Relaxed structures from a DFT study of gaseous MgCl(OH); name: chloro(hydroxo)magnesium

They can include metastable forms and fragments. An ion may have rearranged or come apart. Learned potentials proposed many of the starting structures.

The neutral form of MgCl(OH) (1 Cl, 1 H, 1 Mg and 1 O atoms, singlet), relaxed in ωB97X-D3(BJ):
4
pbc="F F F"
Mg -0.199 -0.138 -0.515
Cl -0.943 -0.682 -2.486
O 0.393 0.309 1.074
H 0.749 0.511 1.928

The cation of MgCl(OH) (1 Cl, 1 H, 1 Mg and 1 O atoms, charge +1, doublet), relaxed in ωB97X-D3(BJ):
4
pbc="F F F"
Mg 0.755 -0.617 -0.983
Cl -1.425 -0.432 -0.859
O 0.525 0.145 0.69
H 0.145 0.904 1.152

The anion of MgCl(OH) (1 Cl, 1 H, 1 Mg and 1 O atoms, charge -1, doublet), relaxed in ωB97X-D3(BJ):
4
pbc="F F F"
Mg 0.083 -0.665 -0.449
Cl -1.138 -0.082 -2.317
O 0.269 0.503 1.002
H 0.786 0.244 1.765
